Relaxed structures: Pm-3m CsPbF3(100) on Pm-3m BaSnO3(100)

4 cells of CsPbF3(100) on 5 of BaSnO3(100), with [001] along [012]; the film is strained by −4.0% and −4.0% in the plane and +2.0% along its normal. The learned potential PET-MAD placed the film on the substrate, for up to three pairs of terminations. DFT then relaxed up to 6 Å on each side of the interface, with the rest of the substrate held and the rest of the film rigid, and the same atoms of each slab alone.

The interface (25 Ba, 16 Cs, 48 F, 75 O, 16 Pb and 25 Sn atoms), relaxed in r2SCAN+rVV10:
205
Lattice="4.1233 8.2465 0 -8.2465 4.1233 0 0 0 51.84" pbc="T T F"
O -2.065 2.06 6.699
O -6.188 6.183 6.699
O -2.065 6.183 6.699
O 2.059 6.183 6.699
O -2.065 10.307 6.699
Ba -8.245 4.122 6.823
Ba -4.122 4.122 6.823
Ba 0.001 4.122 6.823
Ba -4.122 8.245 6.823
Ba 0.001 8.245 6.823
Sn -2.063 2.059 8.738
Sn -6.186 6.183 8.738
Sn -2.063 6.183 8.738
Sn 2.061 6.183 8.738
Sn -2.063 10.306 8.738
O 0 2.06 8.759
O -6.184 4.122 8.76
O -2.061 4.122 8.76
O -4.123 6.183 8.759
O 0 6.183 8.759
O -6.184 8.245 8.76
O -2.061 8.245 8.76
O 2.062 8.245 8.76
O -4.123 10.307 8.759
O 0 10.307 8.759
O -2.063 2.062 10.809
Ba -4.126 4.12 10.838
Ba -0.003 4.12 10.838
O -6.186 6.185 10.809
O -2.063 6.185 10.809
O 2.061 6.185 10.809
Ba -4.126 8.244 10.838
Ba -0.002 8.244 10.838
Ba 4.121 8.244 10.838
O -2.063 10.309 10.809
O -4.123 2.062 12.872
Sn -2.062 2.062 12.872
O 0 2.062 12.872
O -6.185 4.123 12.872
O -2.062 4.123 12.872
O 2.062 4.123 12.872
Sn -6.185 6.185 12.872
O -4.123 6.185 12.872
Sn -2.062 6.185 12.872
O 0 6.185 12.872
Sn 2.062 6.185 12.872
O -2.062 8.247 12.872
O 2.062 8.246 12.872
O -4.123 10.308 12.872
Sn -2.062 10.308 12.872
Ba 0 0 14.934
O -2.062 2.062 14.934
Ba -4.123 4.123 14.934
Ba 0 4.123 14.934
O -6.185 6.185 14.934
O -2.062 6.185 14.934
O 2.062 6.185 14.934
Ba -4.123 8.246 14.934
Ba 0 8.246 14.934
O -2.062 10.308 14.934
O -4.123 2.062 16.995
Sn -2.062 2.062 16.995
O 0 2.062 16.995
O -6.185 4.123 16.995
O -2.062 4.123 16.995
O 2.062 4.123 16.995
Sn -6.185 6.185 16.995
O -4.123 6.185 16.995
Sn -2.062 6.185 16.995
O 0 6.185 16.995
Sn 2.062 6.185 16.995
O -2.062 8.247 16.995
O 2.062 8.246 16.995
O -4.123 10.308 16.995
Sn -2.062 10.308 16.995
Ba 0 0 19.057
O -2.062 2.062 19.057
Ba -4.123 4.123 19.057
Ba 0 4.123 19.057
O -6.185 6.185 19.057
O -2.062 6.185 19.057
O 2.062 6.185 19.057
Ba -4.123 8.246 19.057
Ba 0 8.246 19.057
O -2.062 10.308 19.057
Sn -2.061 2.067 21.114
O -0.011 2.078 21.106
O -6.193 4.123 21.098
O -2.069 4.117 21.115
O 2.058 4.131 21.137
Sn -6.189 6.185 21.113
O -4.121 6.181 21.142
Sn -2.06 6.181 21.108
O -0.001 6.185 21.072
Sn 2.051 6.193 21.119
O -2.065 8.246 21.119
O 2.062 8.258 21.121
O -4.137 10.316 21.137
Sn -2.069 10.311 21.116
O 0.005 10.302 21.118
O -6.26 6.165 23.148
Ba 0.002 0.007 23.201
O -2.046 2.066 23.224
Ba -4.143 4.116 23.192
Ba 0.014 4.107 23.189
O -1.955 6.142 23.158
O 1.955 6.253 23.189
Ba -4.137 8.258 23.197
Ba -0.014 8.271 23.15
O -2.036 10.317 23.161
O -4.104 6.17 25.023
O -6.157 4.127 25.096
O 1.99 4.077 25.09
O -1.995 8.296 25.148
O -4.179 10.364 25.089
Sn 2.045 6.101 25.233
Sn -6.141 6.151 25.202
Sn -2.087 6.243 25.177
Sn -2.141 10.365 25.223
Sn -2.031 2.098 25.262
O -0.003 10.202 25.306
O 0.004 2.042 25.36
O -2.142 4.175 25.436
O -0.028 6.319 25.393
O 1.949 8.23 25.525
Pb -0.092 8.381 26.901
F -5.859 6.106 27.239
F -2.317 6.43 27.232
F -2.144 10.335 27.24
F -2.221 2.152 27.287
F 2.148 5.898 27.269
Pb -3.481 4.44 27.592
Pb 0.534 3.603 27.728
Pb 3.618 7.911 27.717
F -1.452 4.331 28.656
F 1.615 8.15 28.676
F 0.066 1.648 28.838
Cs -3.866 8.363 29.368
F 1.366 3.886 29.842
F -3.586 5.354 29.79
F -4.526 11.161 29.859
F -1.032 9.418 30.033
Cs -0.135 6.448 30.209
Cs -6.163 4.226 30.275
Cs -2.295 2.176 30.355
F -0.073 1.201 32.41
F -4.196 3.263 32.41
Pb 0.958 3.263 32.41
F -1.104 4.294 32.41
Pb -3.165 5.324 32.41
F 1.989 5.325 32.41
F -5.227 6.355 32.41
F -2.134 7.386 32.41
Pb 3.02 7.386 32.41
F 0.958 8.417 32.41
Pb -1.104 9.448 32.41
F -3.165 10.479 32.41
Cs -2.134 2.232 34.858
F 0.958 3.263 34.858
Cs -6.258 4.294 34.858
F -3.165 5.324 34.858
Cs -0.073 6.355 34.858
F 3.02 7.386 34.858
Cs -4.196 8.417 34.858
F -1.104 9.448 34.858
F -0.073 1.201 37.306
F -4.196 3.263 37.306
Pb 0.958 3.263 37.306
F -1.104 4.294 37.306
Pb -3.165 5.324 37.306
F 1.989 5.325 37.306
F -5.227 6.355 37.306
F -2.134 7.386 37.306
Pb 3.02 7.386 37.306
F 0.958 8.417 37.306
Pb -1.104 9.448 37.306
F -3.165 10.479 37.306
Cs -2.134 2.232 39.755
F 0.958 3.263 39.755
Cs -6.258 4.294 39.755
F -3.165 5.324 39.755
Cs -0.073 6.355 39.755
F 3.02 7.386 39.755
Cs -4.196 8.417 39.755
F -1.104 9.448 39.755
Pb 1.43 3.107 42.496
Pb -2.694 5.168 42.496
Pb 3.491 7.23 42.496
Pb -0.632 9.292 42.496
F 0.413 1.044 42.915
F -3.711 3.106 42.915
F -0.603 4.125 42.934
F 2.474 5.168 42.915
F -4.726 6.187 42.934
F -1.649 7.229 42.915
F 1.459 8.248 42.934
F -2.664 10.31 42.934
F 1.422 3.12 44.761
F -2.702 5.182 44.761
F 3.483 7.243 44.761
F -0.64 9.305 44.761
Cs -1.642 2.052 44.895
Cs -5.765 4.114 44.895
Cs 0.42 6.175 44.895
Cs -3.703 8.237 44.895

The strained slab of Pm-3m CsPbF3(100) alone (16 Cs, 48 F and 16 Pb atoms), relaxed in r2SCAN+rVV10:
80
Lattice="4.1233 8.2465 0 -8.2465 4.1233 0 0 0 30.72" pbc="T T F"
Pb 0.834 3.417 6.708
Pb -3.289 5.479 6.708
Pb 2.895 7.541 6.708
Pb -1.228 9.602 6.708
F -0.199 1.36 7.204
F -4.322 3.421 7.204
F -1.226 4.449 7.201
F 1.863 5.483 7.204
F -5.349 6.511 7.201
F -2.26 7.544 7.204
F 0.836 8.572 7.201
F -3.287 10.634 7.201
F 0.838 3.417 8.954
F -3.286 5.479 8.954
F 2.899 7.541 8.954
F -1.224 9.602 8.954
Cs -2.256 2.388 9.172
Cs -6.379 4.449 9.172
Cs -0.195 6.511 9.172
Cs -4.318 8.572 9.172
F -0.194 1.354 11.527
F -4.317 3.415 11.527
Pb 0.837 3.415 11.527
F -1.225 4.446 11.527
Pb -3.287 5.477 11.527
F 1.867 5.477 11.527
F -5.348 6.508 11.527
F -2.256 7.539 11.527
Pb 2.898 7.539 11.527
F 0.837 8.569 11.527
Pb -1.225 9.6 11.527
F -3.287 10.631 11.527
Cs -2.256 2.385 13.976
F 0.837 3.415 13.976
Cs -6.379 4.446 13.976
F -3.287 5.477 13.976
Cs -0.194 6.508 13.976
F 2.898 7.539 13.976
Cs -4.317 8.569 13.976
F -1.225 9.6 13.976
F -0.194 1.354 16.424
F -4.317 3.415 16.424
Pb 0.837 3.415 16.424
F -1.225 4.446 16.424
Pb -3.287 5.477 16.424
F 1.867 5.477 16.424
F -5.348 6.508 16.424
F -2.256 7.539 16.424
Pb 2.898 7.539 16.424
F 0.837 8.569 16.424
Pb -1.225 9.6 16.424
F -3.287 10.631 16.424
Cs -2.256 2.385 18.872
F 0.837 3.415 18.872
Cs -6.379 4.446 18.872
F -3.287 5.477 18.872
Cs -0.194 6.508 18.872
F 2.898 7.539 18.872
Cs -4.317 8.569 18.872
F -1.225 9.6 18.872
Pb 1.308 3.259 21.613
Pb -2.815 5.321 21.613
Pb 3.37 7.383 21.613
Pb -0.753 9.444 21.613
F 0.291 1.197 22.033
F -3.832 3.259 22.033
F 2.353 5.32 22.033
F -1.771 7.382 22.033
F -0.724 4.277 22.052
F -4.847 6.339 22.052
F 1.338 8.401 22.052
F -2.786 10.462 22.052
F 1.3 3.273 23.878
F -2.823 5.334 23.878
F 3.362 7.396 23.878
F -0.761 9.458 23.878
Cs -1.763 2.205 24.012
Cs -5.886 4.266 24.012
Cs 0.299 6.328 24.012
Cs -3.825 8.389 24.012

The interface (25 Ba, 16 Cs, 48 F, 75 O, 16 Pb and 25 Sn atoms), relaxed in r2SCAN+rVV10:
205
Lattice="4.1233 8.2465 0 -8.2465 4.1233 0 0 0 51.84" pbc="T T F"
O -2.065 2.06 6.785
O -6.188 6.183 6.785
O -2.065 6.183 6.785
O 2.059 6.183 6.785
O -2.065 10.307 6.785
Ba -8.245 4.122 6.909
Ba -4.122 4.122 6.909
Ba 0.001 4.122 6.909
Ba -4.122 8.245 6.909
Ba 0.001 8.245 6.909
Sn -2.063 2.059 8.824
O 0 2.06 8.845
O -6.184 4.122 8.845
O -2.061 4.122 8.845
Sn -6.186 6.183 8.824
O -4.123 6.183 8.845
Sn -2.063 6.183 8.824
O 0 6.183 8.845
Sn 2.061 6.183 8.824
O -6.184 8.245 8.845
O -2.061 8.245 8.845
O 2.062 8.245 8.845
O -4.123 10.307 8.845
Sn -2.063 10.306 8.824
O 0 10.307 8.845
O -2.063 2.062 10.895
Ba -4.126 4.12 10.924
Ba -0.003 4.12 10.924
O -6.186 6.185 10.895
O -2.063 6.185 10.895
O 2.061 6.185 10.895
Ba -4.126 8.244 10.924
Ba -0.002 8.244 10.924
Ba 4.121 8.244 10.924
O -2.063 10.309 10.895
O -4.123 2.062 12.958
Sn -2.062 2.062 12.958
O 0 2.062 12.958
O -6.185 4.123 12.958
O -2.062 4.123 12.958
O 2.062 4.123 12.958
Sn -6.185 6.185 12.958
O -4.123 6.185 12.958
Sn -2.062 6.185 12.958
O 0 6.185 12.958
Sn 2.062 6.185 12.958
O -2.062 8.247 12.958
O 2.062 8.246 12.958
O -4.123 10.308 12.958
Sn -2.062 10.308 12.958
Ba 0 0 15.019
O -2.062 2.062 15.019
Ba -4.123 4.123 15.019
Ba 0 4.123 15.019
O -6.185 6.185 15.019
O -2.062 6.185 15.019
O 2.062 6.185 15.019
Ba -4.123 8.246 15.019
Ba 0 8.246 15.019
O -2.062 10.308 15.019
O -4.123 2.062 17.081
Sn -2.062 2.062 17.081
O 0 2.062 17.081
O -6.185 4.123 17.081
O -2.062 4.123 17.081
O 2.062 4.123 17.081
Sn -6.185 6.185 17.081
O -4.123 6.185 17.081
Sn -2.062 6.185 17.081
O 0 6.185 17.081
Sn 2.062 6.185 17.081
O -2.062 8.247 17.081
O 2.062 8.246 17.081
O -4.123 10.308 17.081
Sn -2.062 10.308 17.081
Ba 0 0 19.143
O -2.062 2.062 19.143
Ba -4.123 4.123 19.143
Ba 0 4.123 19.143
O -6.185 6.185 19.143
O -2.062 6.185 19.143
O 2.062 6.185 19.143
Ba -4.123 8.246 19.143
Ba 0 8.246 19.143
O -2.062 10.308 19.143
O -4.131 2.066 21.212
Sn -2.066 2.055 21.207
O -0.001 2.063 21.213
O -6.192 4.127 21.208
O -2.062 4.117 21.223
Sn -6.183 6.189 21.204
O -4.119 6.186 21.205
Sn -2.057 6.182 21.205
O 0 6.179 21.197
Sn 2.062 6.185 21.174
O -6.183 8.247 21.199
O -2.056 8.248 21.204
O 2.057 8.247 21.177
O -4.122 10.306 21.183
Sn -2.068 10.311 21.2
O 2.083 6.218 23.203
O -2.071 2 23.274
Ba -8.228 4.143 23.282
Ba -4.127 4.125 23.308
Ba -0.023 4.102 23.299
O -6.174 6.197 23.266
O -2.05 6.206 23.267
Ba -4.104 8.221 23.281
Ba -0.02 8.268 23.284
O -2.097 10.305 23.27
O -2.099 4.12 25.243
Sn 2.046 6.183 25.177
O 0.007 2.014 25.252
Sn -2.041 2.071 25.329
O -6.177 4.115 25.335
Sn -6.193 6.2 25.319
O -4.133 6.198 25.314
Sn -2.062 6.164 25.32
O 0.017 6.227 25.313
O -2.082 8.25 25.337
O -6.156 8.285 25.304
Sn -2.059 10.31 25.312
O 0.007 10.278 25.332
O 2.066 8.204 25.429
O -4.159 10.322 25.416
F -2.053 2.02 27.393
F -6.151 6.203 27.386
F -2.109 6.203 27.386
F -2.062 10.298 27.419
Cs -0.064 8.176 27.611
Cs -4.206 8.296 27.605
Cs -4.027 4.071 27.658
Cs -8.162 4.253 27.658
Pb -0.127 4.174 30.541
Pb -4.249 6.235 30.631
Pb 1.962 8.329 30.644
Pb -2.166 10.354 30.58
F -5.269 4.165 31.008
F -2.184 5.183 31.047
F 0.906 6.248 30.982
F -6.302 7.296 31.044
F -3.218 8.308 31
F -0.111 9.325 31.01
F -4.226 11.393 30.987
F -1.124 2.12 31.074
Cs -3.207 3.148 32.887
F -0.114 4.179 32.887
Cs -7.33 5.21 32.887
F -4.238 6.24 32.887
Cs -1.145 7.271 32.887
F 1.947 8.302 32.887
Cs -5.268 9.333 32.887
F -2.176 10.364 32.887
F -1.145 2.117 35.335
F -5.268 4.179 35.335
Pb -0.114 4.179 35.335
F -2.176 5.21 35.335
Pb -4.238 6.24 35.335
F 0.917 6.24 35.335
F -6.299 7.271 35.335
F -3.207 8.302 35.335
Pb 1.947 8.302 35.335
F -0.114 9.333 35.335
Pb -2.176 10.364 35.335
F -4.237 11.395 35.335
Cs -3.207 3.148 37.784
F -0.114 4.179 37.784
Cs -7.33 5.21 37.784
F -4.238 6.24 37.784
Cs -1.145 7.271 37.784
F 1.947 8.302 37.784
Cs -5.268 9.333 37.784
F -2.176 10.364 37.784
F -1.145 2.117 40.232
F -5.268 4.179 40.232
Pb -0.114 4.179 40.232
F -2.176 5.21 40.232
Pb -4.238 6.24 40.232
F 0.917 6.24 40.232
F -6.299 7.271 40.232
F -3.207 8.302 40.232
Pb 1.947 8.302 40.232
F -0.114 9.333 40.232
Pb -2.176 10.364 40.232
F -4.237 11.395 40.232
Cs -3.209 3.149 42.586
Cs -7.332 5.211 42.586
Cs -1.147 7.272 42.586
Cs -5.271 9.334 42.586
F -0.115 4.182 42.803
F -4.238 6.243 42.803
F 1.946 8.305 42.803
F -2.177 10.367 42.803
F -1.152 2.122 44.552
F -5.275 4.184 44.552
F -2.18 5.212 44.555
F 0.91 6.245 44.552
F -6.303 7.274 44.555
F -3.213 8.307 44.552
F -0.118 9.336 44.555
F -4.241 11.397 44.555
Pb -0.12 4.18 45.048
Pb -4.243 6.242 45.048
Pb 1.942 8.304 45.048
Pb -2.181 10.365 45.048

The strained slab of Pm-3m CsPbF3(100) alone (16 Cs, 48 F and 16 Pb atoms), relaxed in r2SCAN+rVV10:
80
Lattice="4.1233 8.2465 0 -8.2465 4.1233 0 0 0 30.24" pbc="T T F"
Cs -3.325 3.07 6.576
Cs -7.429 5.089 6.599
Cs -1.242 7.026 6.616
Cs -5.299 9.292 6.605
F -0.038 4.1 6.659
F -4.297 6.174 6.665
F 1.87 8.284 6.661
F -2.213 10.34 6.663
F -2.368 4.649 8.785
F -5.975 4.343 8.949
F -2.675 7.845 8.94
F -4.616 10.886 8.913
F -0.629 1.689 8.963
Pb -0.085 4.063 9.028
Pb -4.28 6.125 9.03
F 0.283 6.389 8.954
F -5.904 7.864 8.984
Pb 1.824 8.278 9.031
F 0.106 10.05 9.009
Pb -2.265 10.277 9.034
Cs -3.221 3.138 11.557
F -0.128 4.168 11.557
Cs -7.344 5.199 11.557
F -4.252 6.23 11.557
Cs -1.159 7.261 11.557
F 1.933 8.292 11.557
Cs -5.282 9.322 11.557
F -2.19 10.353 11.557
F -1.159 2.107 14.006
F -5.282 4.168 14.006
Pb -0.128 4.168 14.006
F -2.19 5.199 14.006
Pb -4.252 6.23 14.006
F 0.903 6.23 14.006
F -6.313 7.261 14.006
F -3.221 8.291 14.006
Pb 1.933 8.292 14.006
F -0.128 9.322 14.006
Pb -2.19 10.353 14.006
F -4.252 11.384 14.006
Cs -3.221 3.138 16.454
F -0.128 4.168 16.454
Cs -7.344 5.199 16.454
F -4.252 6.23 16.454
Cs -1.159 7.261 16.454
F 1.933 8.292 16.454
Cs -5.282 9.322 16.454
F -2.19 10.353 16.454
F -1.159 2.107 18.902
F -5.282 4.168 18.902
Pb -0.128 4.168 18.902
F -2.19 5.199 18.902
Pb -4.252 6.23 18.902
F 0.903 6.23 18.902
F -6.313 7.261 18.902
F -3.221 8.291 18.902
Pb 1.933 8.292 18.902
F -0.128 9.322 18.902
Pb -2.19 10.353 18.902
F -4.252 11.384 18.902
Cs -3.223 3.139 21.257
Cs -7.346 5.2 21.257
Cs -1.162 7.262 21.257
Cs -5.285 9.324 21.257
F -0.129 4.171 21.474
F -4.253 6.233 21.474
F 1.932 8.294 21.474
F -2.191 10.356 21.474
F -1.166 2.111 23.222
F -5.289 4.173 23.222
F -2.194 5.202 23.225
F 0.896 6.235 23.222
F -6.317 7.263 23.225
F -3.227 8.296 23.222
F -0.132 9.325 23.225
F -4.255 11.387 23.225
Pb -0.134 4.17 23.718
Pb -4.257 6.231 23.718
Pb 1.928 8.293 23.718
Pb -2.196 10.355 23.718

The interface (25 Ba, 16 Cs, 48 F, 75 O, 16 Pb and 25 Sn atoms), relaxed in r2SCAN+rVV10:
205
Lattice="4.1233 8.2465 0 -8.2465 4.1233 0 0 0 51.84" pbc="T T F"
Sn -2.063 2.06 6.744
O -0.001 2.059 6.725
O -6.182 4.122 6.725
O -2.059 4.122 6.725
Sn -6.187 6.184 6.744
O -4.124 6.182 6.725
Sn -2.063 6.184 6.744
O -0.001 6.182 6.725
Sn 2.06 6.184 6.744
O -6.182 8.245 6.725
O -2.059 8.245 6.725
O 2.064 8.245 6.725
O -4.124 10.306 6.725
Sn -2.063 10.307 6.744
O -0.001 10.306 6.725
Ba -4.125 4.12 8.716
Ba -0.002 4.12 8.716
Ba -4.125 8.243 8.716
Ba -0.002 8.243 8.716
Ba 4.122 8.243 8.716
O -2.062 2.061 8.77
O -6.185 6.184 8.77
O -2.062 6.184 8.77
O 2.062 6.184 8.77
O -2.062 10.307 8.77
O -4.123 2.061 10.826
Sn -2.061 2.06 10.832
O 0.001 2.061 10.826
O -6.183 4.122 10.827
O -2.059 4.122 10.827
Sn -6.184 6.183 10.832
O -4.123 6.184 10.826
Sn -2.061 6.183 10.832
O 0.001 6.184 10.826
Sn 2.062 6.183 10.832
O -6.183 8.245 10.827
O -2.059 8.245 10.827
O 2.064 8.245 10.827
O -4.122 10.308 10.826
Sn -2.061 10.306 10.832
Ba 0 0 12.886
O -2.062 2.062 12.886
Ba -4.123 4.123 12.886
Ba 0 4.123 12.886
O -6.185 6.185 12.886
O -2.062 6.185 12.886
O 2.062 6.185 12.886
Ba -4.123 8.246 12.886
Ba 0 8.246 12.886
O -2.062 10.308 12.886
O -4.123 2.062 14.948
Sn -2.062 2.062 14.948
O 0 2.062 14.948
O -6.185 4.123 14.948
O -2.062 4.123 14.948
O 2.062 4.123 14.948
Sn -6.185 6.185 14.948
O -4.123 6.185 14.948
Sn -2.062 6.185 14.948
O 0 6.185 14.948
Sn 2.062 6.185 14.948
O -2.062 8.247 14.948
O 2.062 8.246 14.948
O -4.123 10.308 14.948
Sn -2.062 10.308 14.948
Ba 0 0 17.01
O -2.062 2.062 17.01
Ba -4.123 4.123 17.01
Ba 0 4.123 17.01
O -6.185 6.185 17.01
O -2.062 6.185 17.01
O 2.062 6.185 17.01
Ba -4.123 8.246 17.01
Ba 0 8.246 17.01
O -2.062 10.308 17.01
O -4.123 2.062 19.071
Sn -2.062 2.062 19.071
O 0 2.062 19.071
O -6.185 4.123 19.071
O -2.062 4.123 19.071
O 2.062 4.123 19.071
Sn -6.185 6.185 19.071
O -4.123 6.185 19.071
Sn -2.062 6.185 19.071
O 0 6.185 19.071
Sn 2.062 6.185 19.071
O -2.062 8.247 19.071
O 2.062 8.246 19.071
O -4.123 10.308 19.071
Sn -2.062 10.308 19.071
O -2.102 2.033 21.138
Ba -4.113 4.116 21.107
Ba -0.01 4.131 21.107
O -6.185 6.185 21.099
O -2.021 6.214 21.138
O 2.051 6.235 21.141
Ba 0 8.247 21.141
Ba 4.116 8.236 21.112
Ba -4.115 8.258 21.112
O -2.051 10.259 21.141
O -0.022 2.038 23.092
O -6.165 4.107 23.07
O 2.043 4.14 23.071
Sn -6.184 6.185 23.127
O -4.1 6.209 23.092
Sn -2.065 2.05 23.218
O -2.061 4.123 23.164
Sn -2.058 6.197 23.218
Sn 2.052 6.18 23.223
O -4.123 10.308 23.215
Sn -2.052 10.314 23.224
O -0.013 6.194 23.256
O 2.051 8.228 23.293
O -2.051 8.266 23.294
O 0.014 10.3 23.258
Ba 0.038 4.058 25.068
Ba -8.196 4.175 25.113
Ba -4.16 4.19 25.07
O -6.184 6.186 25.102
Ba -4.174 8.194 25.115
O -1.923 2.111 25.308
O 2.051 5.976 25.313
O -2.198 6.136 25.308
O -2.053 10.52 25.313
Ba -0.001 8.245 25.389
F 2.064 8.094 27.249
F -2.068 8.402 27.245
F -0.114 6.529 27.526
F 0.11 9.972 27.512
F 0.494 3.863 27.611
F -4.625 4.39 27.611
F -7.83 4.867 27.586
F -4.543 7.516 27.596
Pb -1.556 1.974 27.651
Pb 1.939 5.67 27.653
Pb -2.571 6.278 27.658
Pb -1.941 10.826 27.651
Cs -6.191 6.186 29.615
F -1.281 1.191 30.111
F -5.345 2.838 30.132
F 1.234 5.391 30.134
F -2.815 7.06 30.108
Cs 0.014 8.249 30.136
Cs -2.046 4.122 30.555
Cs -4.113 10.297 30.558
Pb -1.019 1.026 32.583
F -3.081 2.057 32.583
Pb -5.142 3.088 32.583
F 0.012 3.088 32.583
F -7.204 4.119 32.583
F -4.111 5.149 32.583
Pb 1.043 5.149 32.583
F -1.019 6.18 32.583
Pb -3.081 7.211 32.583
F 2.074 7.211 32.583
F -5.142 8.242 32.583
F -2.05 9.273 32.583
F -1.019 1.026 35.031
F -5.142 3.088 35.031
Cs -2.05 4.119 35.031
F 1.043 5.149 35.031
Cs -6.173 6.18 35.031
F -3.081 7.211 35.031
Cs 0.012 8.242 35.031
Cs -4.111 10.304 35.031
Pb -1.019 1.026 37.479
F -3.081 2.057 37.479
Pb -5.142 3.088 37.479
F 0.012 3.088 37.479
F -7.204 4.119 37.479
F -4.111 5.149 37.479
Pb 1.043 5.149 37.479
F -1.019 6.18 37.479
Pb -3.081 7.211 37.479
F 2.074 7.211 37.479
F -5.142 8.242 37.479
F -2.05 9.273 37.479
F -1.019 1.026 39.927
F -5.142 3.088 39.927
Cs -2.05 4.119 39.927
F 1.043 5.149 39.927
Cs -6.173 6.18 39.927
F -3.081 7.211 39.927
Cs 0.012 8.242 39.927
Cs -4.111 10.304 39.927
Pb -0.547 0.87 42.669
Pb -4.671 2.932 42.669
Pb 1.514 4.993 42.669
Pb -2.609 7.055 42.669
F -2.58 1.888 43.107
F 0.497 2.931 43.088
F -6.703 3.95 43.107
F -3.626 4.993 43.088
F -0.518 6.011 43.107
F 2.559 7.054 43.088
F -4.641 8.073 43.107
F -1.565 9.116 43.088
F -0.555 0.884 44.933
F -4.679 2.945 44.933
F 1.506 5.007 44.933
F -2.617 7.069 44.933
Cs -1.557 3.939 45.067
Cs -5.68 6 45.067
Cs 0.505 8.062 45.067
Cs -3.619 10.124 45.067
